Relaxed structures: Fm-3m Pd(111) on P-3m1 Mg3Sb2(10-11)

12 cells of Pd(111) on 2 of Mg3Sb2(10-11), with [1-21] along [1-210]; the film is strained by −0.6% and −4.5% in the plane and +2.7% along its normal. The learned potential PET-MAD placed the film on the substrate, for up to three pairs of terminations. DFT then relaxed up to 6 Å on each side of the interface, with the rest of the substrate held and the rest of the film rigid, and the same atoms of each slab alone.

The interface (Mg42Pd72Sb28), relaxed in r2SCAN+rVV10:
142
Lattice="4.5591 0 0 0 16.4286 0 0 0 50.4" pbc="T T F"
Mg 4.556 1.534 7.495
Mg 2.276 9.749 7.495
Sb 2.276 3.074 7.864
Sb 4.556 11.288 7.864
Mg 4.558 5.121 8.549
Sb 2.277 7.112 8.506
Mg 2.279 13.335 8.549
Sb 4.556 15.327 8.506
Mg 2.276 0.375 9.345
Mg 4.555 8.589 9.345
Mg 2.282 3.335 10.696
Mg 0.002 11.549 10.696
Sb 4.558 4.881 11.422
Sb 2.278 13.095 11.422
Mg 2.284 6.996 11.629
Mg 0.004 15.21 11.629
Sb 2.28 0.794 12.128
Sb 0 9.008 12.128
Mg 0 2.308 12.798
Mg 2.28 10.523 12.798
Mg 0 5.255 14.185
Mg 2.28 13.469 14.185
Sb 2.28 6.769 14.856
Sb 0 14.983 14.856
Mg 2.28 0.623 15.223
Mg 0 8.838 15.223
Sb 0 2.692 15.59
Sb 2.28 10.906 15.59
Mg 2.28 4.206 16.261
Mg 0 12.42 16.261
Mg 2.28 7.153 17.647
Mg 0 15.367 17.647
Sb 2.28 0.453 18.318
Sb 0 8.667 18.318
Mg 0 2.521 18.685
Mg 2.28 10.735 18.685
Sb 2.28 4.589 19.052
Sb 0 12.804 19.052
Mg 0 6.104 19.723
Mg 2.28 14.318 19.723
Mg 2.28 0.836 21.109
Mg 0 9.05 21.109
Sb 0 2.35 21.78
Sb 2.28 10.565 21.78
Mg 2.28 4.419 22.147
Mg 0 12.633 22.147
Sb 0 6.487 22.514
Sb 2.28 14.701 22.514
Mg 2.28 8.002 23.185
Mg 0 16.216 23.185
Mg 0 2.734 24.572
Mg 2.28 10.948 24.572
Sb 2.277 4.246 25.294
Sb 0.002 12.461 25.288
Mg 4.53 6.333 25.492
Mg 2.309 14.549 25.494
Sb 0.02 0.107 25.961
Sb 2.26 8.32 25.962
Mg 2.306 1.643 26.573
Mg 4.532 9.858 26.567
Mg 2.084 4.897 28.082
Mg 0.2 13.111 28.074
Sb 4.361 6.301 29.014
Sb 2.483 14.517 29.005
Mg 2.174 8.16 29.129
Mg 0.104 16.378 29.12
Sb 2.102 2.034 29.285
Sb 0.186 10.249 29.28
Mg 4.362 3.523 29.45
Mg 2.482 11.747 29.46
Pd 1.2 6.327 31.329
Pd 1.061 14.528 31.299
Pd 3.472 4.969 31.426
Pd 3.45 7.691 31.391
Pd 3.348 13.192 31.446
Pd 3.36 15.898 31.382
Pd 1.12 0.818 31.461
Pd 1.139 9.041 31.479
Pd 3.366 10.412 31.543
Pd 1.034 11.808 31.548
Pd 3.468 2.198 31.563
Pd 1.223 3.609 31.552
Pd 2.697 6.321 33.734
Pd 0.408 15.903 33.709
Pd 2.708 0.833 33.813
Pd 0.45 2.214 33.825
Pd 2.746 3.601 33.835
Pd 0.446 4.961 33.777
Pd 0.424 7.672 33.765
Pd 2.707 9.033 33.792
Pd 2.695 11.802 33.802
Pd 0.399 13.189 33.772
Pd 2.669 14.545 33.765
Pd 0.427 10.415 33.851
Pd 4.269 0.838 36.089
Pd 1.996 2.214 36.102
Pd 4.278 3.587 36.112
Pd 1.987 4.961 36.091
Pd 4.257 6.321 36.065
Pd 1.981 7.683 36.084
Pd 4.266 9.048 36.098
Pd 1.995 10.425 36.1
Pd 4.268 11.806 36.1
Pd 1.981 13.172 36.084
Pd 4.255 14.542 36.064
Pd 1.972 15.901 36.081
Pd 1.27 0.846 38.389
Pd 3.55 2.215 38.389
Pd 1.27 3.584 38.389
Pd 3.55 4.953 38.389
Pd 1.27 6.322 38.389
Pd 3.55 7.691 38.389
Pd 1.27 9.06 38.389
Pd 3.55 10.429 38.389
Pd 1.27 11.798 38.389
Pd 3.55 13.167 38.389
Pd 1.27 14.536 38.389
Pd 3.55 15.905 38.389
Pd 2.869 0.846 40.671
Pd 0.59 2.216 40.671
Pd 2.869 3.584 40.671
Pd 0.59 4.954 40.671
Pd 2.869 6.323 40.671
Pd 0.59 7.692 40.671
Pd 2.869 9.061 40.671
Pd 0.59 10.43 40.671
Pd 2.869 11.799 40.671
Pd 0.59 13.168 40.671
Pd 2.869 14.537 40.671
Pd 0.59 15.906 40.671
Pd 4.47 0.845 42.985
Pd 2.19 2.214 42.985
Pd 4.47 3.583 42.985
Pd 2.19 4.952 42.985
Pd 4.47 6.321 42.985
Pd 2.19 7.69 42.985
Pd 4.47 9.059 42.985
Pd 2.19 10.428 42.985
Pd 4.47 11.797 42.985
Pd 2.19 13.167 42.985
Pd 4.47 14.536 42.985
Pd 2.19 15.905 42.985

The strained slab of Fm-3m Pd(111) alone (Pd72), relaxed in r2SCAN+rVV10:
72
Lattice="4.5591 0 0 0 16.4286 0 0 0 25.6" pbc="T T F"
Pd 1.091 0.845 7.049
Pd 3.37 2.214 7.048
Pd 1.091 3.583 7.049
Pd 3.371 4.952 7.047
Pd 1.091 6.321 7.047
Pd 3.371 7.69 7.047
Pd 1.091 9.059 7.049
Pd 3.371 10.428 7.049
Pd 3.371 13.166 7.049
Pd 1.091 14.535 7.049
Pd 3.37 15.904 7.048
Pd 1.091 11.797 7.05
Pd 2.688 0.846 9.356
Pd 0.408 2.216 9.357
Pd 2.688 3.585 9.356
Pd 0.408 4.953 9.356
Pd 2.688 6.322 9.355
Pd 0.408 7.691 9.356
Pd 2.688 9.06 9.357
Pd 0.409 10.429 9.358
Pd 2.689 11.798 9.357
Pd 0.409 13.168 9.357
Pd 2.688 14.537 9.356
Pd 0.408 15.906 9.357
Pd 4.284 0.847 11.65
Pd 2.005 2.216 11.65
Pd 2.004 4.954 11.65
Pd 4.284 6.323 11.649
Pd 4.283 9.061 11.65
Pd 2.004 13.168 11.65
Pd 2.004 15.907 11.65
Pd 4.284 3.585 11.65
Pd 2.004 7.692 11.65
Pd 2.004 10.43 11.65
Pd 4.284 11.799 11.651
Pd 4.284 14.538 11.65
Pd 1.308 0.848 13.944
Pd 3.587 2.217 13.944
Pd 1.308 3.586 13.944
Pd 3.587 4.955 13.944
Pd 1.308 6.324 13.944
Pd 3.587 7.693 13.944
Pd 1.308 9.062 13.944
Pd 3.587 10.431 13.944
Pd 1.308 11.8 13.944
Pd 3.587 13.169 13.944
Pd 1.308 14.538 13.944
Pd 3.587 15.907 13.944
Pd 2.907 0.848 16.227
Pd 0.628 2.217 16.227
Pd 2.907 3.586 16.227
Pd 0.628 4.955 16.227
Pd 2.907 6.324 16.227
Pd 0.628 7.693 16.227
Pd 2.907 9.062 16.227
Pd 0.628 10.431 16.227
Pd 2.907 11.8 16.227
Pd 0.628 13.169 16.227
Pd 2.907 14.539 16.227
Pd 0.628 15.907 16.227
Pd 4.508 0.847 18.541
Pd 2.228 2.216 18.541
Pd 4.508 3.585 18.541
Pd 2.228 4.954 18.541
Pd 4.508 6.323 18.541
Pd 2.228 7.692 18.541
Pd 4.508 9.061 18.541
Pd 2.228 10.43 18.541
Pd 4.508 11.799 18.541
Pd 2.228 13.168 18.541
Pd 4.508 14.537 18.541
Pd 2.228 15.906 18.541
